Relaxed structures from a DFT study of a Si vacancy near the interface of pseudomorphic Si0.5Ge0.5 on Si(001)

They can include metastable forms and reference structures, such as a clean host or a free molecule. Learned potentials proposed many of the starting structures, and made any amorphous part.

A periodic cell (Ge60Si179), relaxed in r2SCAN:
239
Lattice="12.174 0 0 0 12.174 0 0 0 33.1968" pbc="T T T"
Ge 7.905 0.598 0.7
Si 11.587 1.819 0.687
Si 3.043 3.024 0.742
Si 6.673 4.267 0.681
Ge 10.343 5.473 0.679
Ge 1.834 6.673 0.727
Si 5.466 7.965 0.698
Ge 9.116 9.164 0.71
Ge 0.626 10.313 0.71
Si 4.266 11.573 0.734
Ge 0.022 0.022 2.12
Si 3.652 1.208 2.12
Ge 7.248 2.454 2.117
Ge 10.994 3.63 2.109
Si 2.414 4.819 2.121
Ge 6.074 6.111 2.062
Ge 9.783 7.319 2.138
Si 1.227 8.499 2.133
Si 4.892 9.763 2.104
Si 8.478 10.963 2.133
Si 1.861 0.615 3.521
Si 5.443 1.793 3.525
Ge 9.124 3.043 3.528
Si 0.624 4.26 3.527
Ge 4.229 5.478 3.507
Ge 7.898 6.731 3.534
Si 11.633 7.882 3.524
Ge 3.056 9.15 3.515
Si 6.681 10.364 3.517
Ge 10.316 11.558 3.514
Si 6.078 -0.001 4.906
Ge 1.222 2.429 4.946
Ge 4.861 3.62 4.947
Si 0.021 6.067 4.893
Si 3.647 7.307 4.907
Si 7.285 8.565 4.903
Ge 10.99 9.703 4.911
Si 2.464 11.004 4.91
Ge 9.721 1.213 4.995
Ge 8.494 4.874 4.968
Si 7.847 0.618 6.332
Ge 10.391 5.48 6.349
Ge 1.842 6.663 6.314
Ge 5.473 7.905 6.294
Ge 9.12 9.093 6.327
Ge 0.643 10.419 6.337
Si 4.263 11.596 6.282
Si 11.573 1.817 6.375
Si 3.035 3.056 6.365
Si 6.684 4.221 6.357
Ge 3.654 1.216 7.745
Si 7.26 2.416 7.72
Si 10.988 3.627 7.723
Si 2.462 4.851 7.745
Ge 1.202 8.524 7.738
Ge 4.851 9.778 7.704
Ge 8.547 10.99 7.726
Si 0.006 0.04 7.784
Ge 6.082 6.053 7.755
Si 9.72 7.282 7.758
Si 5.479 1.864 9.144
Ge 9.128 3.016 9.077
Ge 0.627 4.24 9.15
Si 4.244 5.445 9.149
Si 7.923 6.696 9.122
Si 10.38 11.551 9.14
Si 1.816 0.622 9.161
Ge 11.528 7.903 9.181
Ge 3.033 9.152 9.179
Ge 6.698 10.369 9.152
Si 4.829 3.64 10.532
Ge 8.52 4.872 10.512
Si 10.916 9.754 10.55
Si 2.403 11 10.534
Ge 6.107 0.064 10.574
Ge 9.74 1.186 10.551
Si 1.26 2.422 10.567
Si 0.039 6.073 10.557
Ge 3.657 7.263 10.58
Ge 7.313 8.496 10.563
Ge 6.668 4.221 11.937
Ge 10.382 5.481 11.94
Ge 0.585 10.367 11.932
Ge 4.212 11.609 11.949
Si 7.937 0.62 12.003
Ge 11.604 1.811 11.971
Si 3.042 3.058 11.955
Si 1.821 6.634 11.968
Si 5.488 7.883 11.963
Si 9.128 9.178 11.954
Si 3.638 1.271 13.344
Ge 1.207 8.483 13.333
Ge 4.883 9.729 13.33
Si 8.561 10.977 13.347
Si 7.338 2.433 13.363
Ge 10.963 3.652 13.422
Si 2.43 4.85 13.376
Ge 6.053 6.067 13.395
Ge 9.702 7.328 13.351
Si 12.167 12.156 13.383
Ge 1.832 0.622 14.749
Ge 5.474 1.865 14.745
Si 10.362 11.555 14.747
Si 9.097 3.058 14.782
Si 0.636 4.273 14.786
Si 4.218 5.457 14.795
Si 7.915 6.631 14.756
Ge 11.537 7.942 14.807
Ge 3.054 9.08 14.78
Ge 6.733 10.378 14.755
Si 6.068 0.037 16.138
Ge 7.332 8.461 16.131
Ge 9.721 1.202 16.154
Ge 1.221 2.456 16.217
Si 4.866 3.68 16.187
Si 8.514 4.855 16.176
Ge 0.01 6.079 16.217
Si 3.659 7.266 16.186
Si 10.943 9.79 16.184
Ge 2.443 10.944 16.199
Si 7.859 0.581 17.539
Si 5.486 7.913 17.536
Si 9.121 9.156 17.542
Si 4.32 11.556 17.549
Si 11.531 1.823 17.587
Si 3.093 3.036 17.593
Si 6.692 4.269 17.564
Si 10.307 5.478 17.58
Si 1.87 6.705 17.593
Si 0.581 10.353 17.578
Si 3.659 1.168 18.934
Si 7.273 2.403 18.916
Si 10.924 3.657 18.937
Si 2.464 4.864 18.943
Si 6.112 6.121 18.928
Si 9.751 7.356 18.922
Si 1.325 8.565 18.932
Si 5.213 9.829 18.873
Si 8.172 10.845 18.878
Si 12.055 12.142 18.939
Si 3.267 9.182 20.241
Si 10.113 11.522 20.244
Si 1.779 0.568 20.27
Si 5.536 1.597 20.319
Si 9.073 3.097 20.287
Si 0.607 4.26 20.277
Si 4.313 5.425 20.295
Si 7.862 6.937 20.306
Si 11.616 7.95 20.273
Si 9.68 1.227 21.63
Si 1.211 2.417 21.626
Si 4.915 3.535 21.632
Si 8.477 4.995 21.622
Si 0.007 6.103 21.63
Si 3.703 7.3 21.627
Si 10.915 9.765 21.623
Si 2.474 10.935 21.627
Si 7.186 8.886 21.682
Si 6.208 11.818 21.689
Si 7.905 0.579 23.031
Si 11.544 1.814 22.972
Si 3.051 3.023 22.982
Si 6.698 4.266 22.992
Si 10.337 5.502 22.982
Si 1.845 6.711 22.975
Si 5.484 7.95 23.022
Si 9.108 9.166 23.02
Si 0.606 10.35 22.963
Si 4.282 11.537 23.02
Si 0.006 0 24.342
Si 10.945 3.654 24.33
Si 2.445 4.871 24.331
Si 1.205 8.527 24.341
Si 3.667 1.215 24.357
Si 7.302 2.438 24.359
Si 6.09 6.093 24.357
Si 9.722 7.312 24.357
Si 4.836 9.729 24.412
Si 8.555 10.971 24.417
Si 1.831 0.611 25.707
Si 5.481 1.834 25.722
Si 9.137 3.039 25.713
Si 0.607 4.266 25.688
Si 4.256 5.484 25.71
Si 7.911 6.691 25.726
Si 11.556 7.92 25.711
Si 3.008 9.127 25.743
Si 6.694 10.347 25.733
Si 10.38 11.573 25.75
Si 6.087 0.005 27.084
Si 9.752 1.227 27.092
Si 1.219 2.446 27.063
Si 4.87 3.659 27.078
Si 8.523 4.861 27.081
Si 12.171 6.086 27.067
Si 3.636 7.297 27.083
Si 7.301 8.518 27.087
Si 10.966 9.737 27.096
Si 2.423 10.966 27.086
Si 7.914 0.612 28.442
Si 11.579 1.838 28.444
Si 3.041 3.051 28.434
Si 6.696 4.257 28.443
Si 10.35 5.476 28.438
Si 1.816 6.693 28.444
Si 5.468 7.905 28.436
Si 9.128 9.131 28.446
Si 4.257 11.57 28.438
Si 0.612 10.354 28.455
Si 0.01 0.01 29.808
Si 3.647 1.223 29.798
Si 7.3 2.43 29.809
Si 10.964 3.656 29.808
Si 2.435 4.871 29.805
Si 6.079 6.082 29.8
Si 9.734 7.301 29.801
Si 1.22 8.527 29.806
Si 4.866 9.735 29.789
Si 8.52 10.962 29.805
Si 1.837 0.609 31.177
Si 5.464 1.829 31.169
Si 9.132 3.039 31.161
Si 0.62 4.256 31.168
Si 4.259 5.479 31.174
Si 7.9 6.695 31.161
Si 11.561 7.918 31.153
Si 3.051 9.132 31.164
Si 6.684 10.349 31.154
Si 10.354 11.577 31.157
Si 9.764 1.223 32.526
Si 1.235 2.435 32.542
Si 4.846 3.648 32.543
Si 8.486 4.856 32.511
Si 0.007 6.093 32.497
Si 3.67 7.317 32.529
Si 7.279 8.524 32.516
Si 10.956 9.748 32.504
Si 2.472 10.958 32.534
Si 6.055 12.165 32.518

A periodic cell (Ge60Si179), relaxed in r2SCAN:
239
Lattice="12.174 0 0 0 12.174 0 0 0 33.1968" pbc="T T T"
Ge 7.908 0.598 0.694
Si 11.588 1.821 0.675
Si 3.04 3.026 0.732
Si 6.671 4.269 0.676
Ge 10.345 5.474 0.669
Ge 1.831 6.674 0.715
Si 5.462 7.967 0.691
Ge 9.116 9.165 0.703
Ge 0.626 10.314 0.695
Si 4.264 11.576 0.727
Ge 0.022 0.022 2.113
Si 3.648 1.21 2.117
Ge 7.248 2.455 2.115
Ge 10.994 3.631 2.104
Si 2.411 4.82 2.116
Ge 6.072 6.112 2.06
Ge 9.785 7.32 2.134
Si 1.226 8.501 2.126
Si 4.889 9.766 2.101
Si 8.479 10.964 2.131
Si 1.858 0.615 3.522
Si 5.441 1.794 3.525
Ge 9.125 3.045 3.529
Si 0.623 4.261 3.528
Ge 4.226 5.478 3.508
Ge 7.898 6.732 3.534
Si 11.635 7.884 3.525
Ge 3.054 9.151 3.516
Si 6.68 10.365 3.518
Ge 10.317 11.559 3.515
Si 6.077 0 4.911
Si 0.021 6.068 4.899
Si 3.643 7.307 4.912
Si 7.283 8.565 4.907
Ge 10.991 9.704 4.918
Si 2.461 11.005 4.917
Ge 9.723 1.215 5
Ge 1.22 2.43 4.953
Ge 4.858 3.621 4.954
Ge 8.495 4.875 4.974
Si 7.848 0.618 6.339
Ge 1.841 6.662 6.327
Ge 5.47 7.906 6.301
Ge 9.12 9.091 6.335
Si 4.262 11.6 6.291
Si 11.573 1.817 6.389
Si 3.032 3.058 6.378
Si 6.683 4.222 6.365
Ge 10.393 5.478 6.362
Ge 0.642 10.419 6.353
Si 7.262 2.417 7.731
Si 10.99 3.627 7.745
Ge 4.847 9.779 7.714
Ge 8.549 10.989 7.736
Si 0.008 0.043 7.804
Ge 3.654 1.219 7.761
Si 2.459 4.852 7.767
Ge 6.079 6.053 7.766
Si 9.718 7.279 7.774
Ge 1.197 8.521 7.758
Ge 9.126 3.016 9.098
Si 7.918 6.692 9.14
Si 1.82 0.628 9.187
Si 5.484 1.867 9.162
Ge 0.627 4.24 9.184
Si 4.244 5.445 9.17
Ge 11.521 7.896 9.208
Ge 3.031 9.157 9.197
Ge 6.697 10.369 9.162
Si 10.38 11.547 9.159
Ge 8.508 4.869 10.539
Ge 6.107 0.062 10.589
Ge 9.736 1.18 10.571
Si 1.272 2.425 10.609
Si 4.838 3.642 10.558
Si 0.024 6.068 10.601
Ge 3.658 7.268 10.599
Ge 7.311 8.498 10.578
Si 10.914 9.752 10.576
Si 2.401 11.002 10.561
Si 7.932 0.614 12.027
Ge 11.601 1.802 11.994
Si 3.068 3.06 11.999
Ge 6.667 4.22 11.985
Ge 10.353 5.475 11.988
Si 1.823 6.64 11.992
Si 5.491 7.888 11.986
Si 9.12 9.181 11.979
Ge 0.584 10.366 11.964
Ge 4.218 11.605 11.972
Si 3.659 1.256 13.384
Si 7.329 2.412 13.404
Si 2.455 4.871 13.406
Ge 6.06 6.086 13.434
Ge 9.681 7.341 13.393
Ge 1.22 8.486 13.368
Ge 4.894 9.73 13.361
Si 8.549 10.975 13.38
Si 12.151 12.151 13.418
Ge 10.937 3.625 13.455
Ge 1.83 0.616 14.764
Ge 5.491 1.824 14.818
Si 9.077 3.005 14.846
Si 0.637 4.271 14.761
Si 7.898 6.667 14.827
Ge 11.537 7.946 14.824
Ge 3.075 9.082 14.82
Ge 6.732 10.376 14.807
Si 10.34 11.55 14.788
Si 4.236 5.503 14.856
Ge 1.194 2.465 16.193
Si 4.863 3.681 16.193
Si 8.516 4.85 16.182
Ge 0.036 6.067 16.19
Ge 7.317 8.501 16.247
Si 10.936 9.784 16.211
Ge 2.441 10.947 16.221
Ge 9.66 1.131 16.27
Si 3.713 7.328 16.292
Si 6.08 12.162 16.254
Si 10.355 5.42 17.544
Si 11.537 1.806 17.587
Si 3.045 3.087 17.561
Si 6.692 4.262 17.554
Si 1.864 6.719 17.592
Si 9.168 9.114 17.62
Si 0.578 10.353 17.574
Si 4.269 11.591 17.623
Si 5.505 8.048 17.739
Si 7.832 0.423 17.758
Si 3.609 1.265 18.91
Si 7.271 2.405 18.929
Si 10.944 3.629 18.935
Si 2.445 4.889 18.94
Si 6.114 6.107 18.937
Si 9.804 7.251 18.892
Si 1.23 8.544 18.92
Si 12.142 12.161 18.93
Si 4.957 9.976 19.183
Si 8.407 10.668 19.222
Si 1.797 0.614 20.282
Si 5.43 1.824 20.28
Si 9.106 3.029 20.276
Si 0.606 4.261 20.276
Si 4.278 5.495 20.285
Si 7.969 6.713 20.258
Si 11.595 7.905 20.285
Si 3.043 9.186 20.294
Si 10.327 11.519 20.302
Si 7.469 8.755 21.328
Si 5.942 11.985 21.383
Si 9.697 1.186 21.626
Si 1.19 2.435 21.637
Si 4.854 3.661 21.644
Si 8.535 4.874 21.631
Si 0.029 6.088 21.641
Si 3.687 7.349 21.618
Si 11.002 9.73 21.659
Si 2.393 10.975 21.663
Si 7.801 0.493 22.835
Si 5.598 8.057 22.803
Si 9.145 9.131 22.948
Si 11.53 1.816 22.986
Si 3.023 3.054 22.99
Si 6.698 4.269 22.973
Si 10.364 5.475 22.987
Si 1.861 6.715 22.987
Si 0.609 10.353 23.03
Si 4.246 11.582 22.958
Si 6.124 6.176 24.244
Si 3.644 1.23 24.334
Si 7.271 2.371 24.26
Si 10.951 3.645 24.347
Si 2.438 4.886 24.347
Si 9.74 7.304 24.327
Si 4.889 9.753 24.293
Si 8.503 10.951 24.3
Si 12.154 0.009 24.361
Si 1.231 8.522 24.36
Si 4.296 5.527 25.645
Si 1.822 0.616 25.7
Si 5.477 1.827 25.682
Si 9.1 3.006 25.656
Si 0.607 4.269 25.704
Si 7.913 6.704 25.681
Si 11.562 7.92 25.698
Si 3.074 9.133 25.683
Si 6.694 10.349 25.683
Si 10.316 11.57 25.692
Si 6.086 0.001 27.049
Si 4.889 3.681 27.021
Si 8.503 4.849 27.026
Si 3.661 7.31 27.049
Si 2.445 10.96 27.045
Si 9.726 1.218 27.06
Si 1.221 2.445 27.062
Si 12.165 6.093 27.063
Si 7.302 8.525 27.052
Si 10.943 9.746 27.056
Si 7.902 0.609 28.423
Si 11.564 1.83 28.416
Si 3.06 3.067 28.399
Si 6.695 4.259 28.417
Si 10.331 5.466 28.405
Si 1.829 6.705 28.414
Si 5.48 7.911 28.417
Si 9.121 9.132 28.423
Si 0.612 10.355 28.404
Si 4.263 11.572 28.416
Si 0.012 0.006 29.777
Si 3.657 1.233 29.77
Si 7.295 2.432 29.79
Si 10.954 3.652 29.782
Si 2.442 4.88 29.778
Si 6.081 6.084 29.782
Si 9.722 7.295 29.775
Si 1.217 8.535 29.775
Si 4.869 9.739 29.772
Si 8.516 10.962 29.789
Si 1.839 0.616 31.148
Si 9.128 3.039 31.146
Si 0.619 4.258 31.138
Si 11.558 7.914 31.125
Si 3.047 9.138 31.143
Si 6.683 10.351 31.145
Si 10.357 11.574 31.135
Si 5.465 1.833 31.157
Si 4.26 5.483 31.159
Si 7.898 6.695 31.15
Si 9.766 1.222 32.511
Si 1.234 2.438 32.522
Si 4.844 3.652 32.533
Si 8.485 4.856 32.501
Si 0.006 6.092 32.477
Si 3.667 7.323 32.514
Si 7.278 8.524 32.508
Si 10.954 9.744 32.486
Si 2.473 10.965 32.515
Si 6.055 12.168 32.51

A periodic cell (Ge60Si179, charge +1, net moment 1 μB), relaxed in r2SCAN:
239
Lattice="12.174 0 0 0 12.174 0 0 0 33.1968" pbc="T T T"
Ge 7.912 0.594 0.698
Si 11.592 1.817 0.682
Si 3.047 3.021 0.737
Si 6.679 4.263 0.678
Ge 10.348 5.47 0.673
Ge 1.836 6.668 0.721
Si 5.467 7.961 0.694
Ge 9.119 9.16 0.707
Ge 0.629 10.308 0.705
Si 4.27 11.57 0.733
Ge 0.025 0.019 2.117
Si 3.653 1.206 2.119
Ge 7.251 2.451 2.115
Ge 10.996 3.628 2.106
Si 2.415 4.816 2.118
Ge 6.076 6.107 2.059
Ge 9.786 7.316 2.135
Si 1.228 8.496 2.13
Si 4.893 9.76 2.103
Si 8.481 10.96 2.132
Si 1.862 0.615 3.52
Si 5.445 1.793 3.524
Ge 9.126 3.044 3.527
Si 0.626 4.26 3.526
Ge 4.23 5.477 3.506
Ge 7.898 6.731 3.532
Si 11.634 7.881 3.524
Ge 3.056 9.15 3.515
Si 6.681 10.364 3.517
Ge 10.318 11.559 3.513
Si 6.079 0.001 4.907
Ge 1.221 2.43 4.947
Ge 4.86 3.622 4.949
Si 0.02 6.067 4.894
Si 3.644 7.307 4.907
Si 7.283 8.565 4.903
Ge 10.99 9.704 4.911
Si 2.464 11.005 4.911
Ge 9.723 1.215 4.996
Ge 8.492 4.875 4.97
Si 7.848 0.623 6.333
Ge 1.84 6.664 6.317
Ge 5.469 7.908 6.295
Ge 9.118 9.095 6.327
Ge 0.641 10.423 6.339
Si 4.262 11.601 6.284
Si 11.573 1.821 6.379
Si 3.033 3.06 6.37
Si 6.681 4.226 6.361
Ge 10.389 5.482 6.352
Si 7.26 2.421 7.724
Si 10.986 3.633 7.732
Ge 1.197 8.527 7.74
Ge 4.846 9.782 7.705
Ge 8.546 10.994 7.727
Si 0.005 0.046 7.788
Ge 3.653 1.222 7.751
Si 2.457 4.855 7.754
Ge 6.073 6.058 7.76
Si 9.714 7.285 7.761
Ge 9.125 3.024 9.086
Si 7.915 6.702 9.127
Si 10.377 11.557 9.143
Si 1.814 0.63 9.168
Si 5.479 1.874 9.151
Ge 0.623 4.247 9.165
Si 4.235 5.453 9.16
Ge 11.521 7.909 9.185
Ge 3.026 9.16 9.181
Ge 6.694 10.376 9.151
Si 4.828 3.651 10.543
Ge 8.508 4.88 10.521
Si 2.396 11.006 10.541
Ge 6.103 0.07 10.576
Ge 9.734 1.189 10.555
Si 1.259 2.427 10.582
Si 0.026 6.084 10.571
Ge 3.645 7.276 10.59
Ge 7.305 8.506 10.565
Si 10.909 9.761 10.555
Ge 0.577 10.376 11.944
Si 7.929 0.629 12.009
Ge 11.597 1.812 11.98
Si 3.045 3.065 11.968
Ge 6.662 4.234 11.959
Ge 10.364 5.497 11.953
Si 1.807 6.654 11.984
Si 5.482 7.895 11.968
Si 9.118 9.194 11.958
Ge 4.208 11.615 11.951
Ge 4.877 9.739 13.336
Si 3.639 1.269 13.353
Si 7.326 2.434 13.376
Ge 10.947 3.657 13.418
Si 2.429 4.868 13.377
Ge 6.053 6.094 13.412
Ge 9.686 7.354 13.363
Ge 1.187 8.503 13.363
Si 8.547 10.989 13.358
Si 12.149 12.156 13.401
Ge 1.825 0.626 14.753
Ge 5.47 1.85 14.768
Si 9.084 3.068 14.789
Si 0.626 4.286 14.763
Si 4.218 5.475 14.804
Si 7.907 6.679 14.788
Ge 11.506 7.971 14.841
Ge 3.059 9.089 14.798
Ge 6.722 10.391 14.771
Si 10.336 11.562 14.775
Si 6.07 0.024 16.182
Ge 9.707 1.217 16.177
Ge 1.206 2.475 16.191
Si 4.857 3.684 16.174
Si 8.514 4.883 16.163
Ge 0.005 6.083 16.195
Si 3.654 7.28 16.213
Ge 7.314 8.51 16.19
Si 10.886 9.813 16.244
Ge 2.428 10.948 16.209
Si 6.686 4.294 17.523
Si 7.847 0.604 17.595
Si 11.536 1.84 17.58
Si 3.065 3.067 17.564
Si 10.318 5.476 17.562
Si 1.851 6.706 17.587
Si 5.483 7.926 17.598
Si 0.566 10.361 17.588
Si 4.3 11.586 17.592
Si 9.064 9.189 17.667
Si 12.117 0.007 18.93
Si 3.635 1.234 18.919
Si 7.284 2.476 18.895
Si 10.935 3.665 18.932
Si 2.444 4.874 18.935
Si 6.096 6.091 18.926
Si 9.749 7.319 18.924
Si 1.236 8.538 18.919
Si 4.906 9.772 18.933
Si 8.323 10.996 19.056
Si 1.801 0.604 20.277
Si 5.484 1.818 20.262
Si 9.113 3.041 20.28
Si 0.607 4.261 20.279
Si 4.276 5.469 20.286
Si 7.925 6.7 20.283
Si 11.586 7.912 20.29
Si 3.091 9.146 20.295
Si 10.268 11.556 20.302
Si 6.178 12.103 21.471
Si 9.745 1.228 21.649
Si 1.219 2.434 21.636
Si 4.88 3.643 21.648
Si 8.527 4.868 21.642
Si 0.009 6.083 21.644
Si 3.666 7.298 21.642
Si 7.305 8.52 21.616
Si 10.951 9.737 21.637
Si 2.44 10.96 21.635
Si 4.343 11.525 22.903
Si 7.914 0.566 22.953
Si 11.576 1.827 23.002
Si 3.053 3.03 22.99
Si 6.706 4.251 22.996
Si 10.354 5.475 22.998
Si 1.837 6.688 22.998
Si 5.499 7.908 22.984
Si 9.123 9.122 22.983
Si 0.613 10.344 22.994
Si 3.7 1.187 24.303
Si 7.301 2.407 24.331
Si 4.888 9.733 24.335
Si 8.527 10.944 24.348
Si 10.964 3.649 24.359
Si 2.446 4.859 24.355
Si 6.097 6.078 24.356
Si 9.741 7.298 24.354
Si 1.223 8.517 24.353
Si 0.007 12.168 24.353
Si 1.86 0.59 25.682
Si 5.489 1.806 25.702
Si 9.136 3.018 25.7
Si 0.619 4.256 25.716
Si 4.27 5.466 25.713
Si 7.921 6.684 25.716
Si 11.571 7.908 25.715
Si 3.057 9.129 25.7
Si 6.704 10.336 25.71
Si 10.354 11.556 25.713
Si 9.747 1.206 27.076
Si 1.243 2.422 27.055
Si 4.88 3.636 27.068
Si 8.524 4.848 27.067
Si 0.007 6.082 27.077
Si 3.658 7.299 27.064
Si 7.31 8.511 27.075
Si 10.96 9.732 27.077
Si 2.447 10.95 27.064
Si 6.095 12.161 27.071
Si 7.917 0.599 28.435
Si 11.588 1.815 28.423
Si 3.056 3.035 28.431
Si 6.703 4.243 28.435
Si 10.353 5.462 28.43
Si 1.835 6.696 28.434
Si 5.481 7.899 28.429
Si 9.133 9.123 28.438
Si 0.621 10.347 28.427
Si 4.268 11.558 28.431
Si 3.658 1.21 29.795
Si 7.307 2.419 29.804
Si 10.973 3.639 29.792
Si 2.448 4.867 29.792
Si 6.085 6.072 29.792
Si 9.734 7.29 29.792
Si 1.225 8.526 29.793
Si 4.873 9.727 29.786
Si 8.525 10.952 29.801
Si 0.02 12.17 29.794
Si 11.566 7.911 31.142
Si 10.362 11.567 31.147
Si 1.843 0.601 31.169
Si 5.473 1.821 31.167
Si 9.142 3.029 31.153
Si 0.628 4.249 31.153
Si 4.266 5.472 31.168
Si 7.904 6.687 31.156
Si 3.054 9.128 31.157
Si 6.689 10.342 31.153
Si 9.772 1.215 32.52
Si 1.241 2.431 32.533
Si 4.851 3.642 32.539
Si 8.493 4.848 32.504
Si 0.011 6.086 32.487
Si 3.672 7.312 32.522
Si 7.282 8.516 32.514
Si 10.959 9.74 32.498
Si 2.476 10.953 32.531
Si 6.061 12.159 32.518
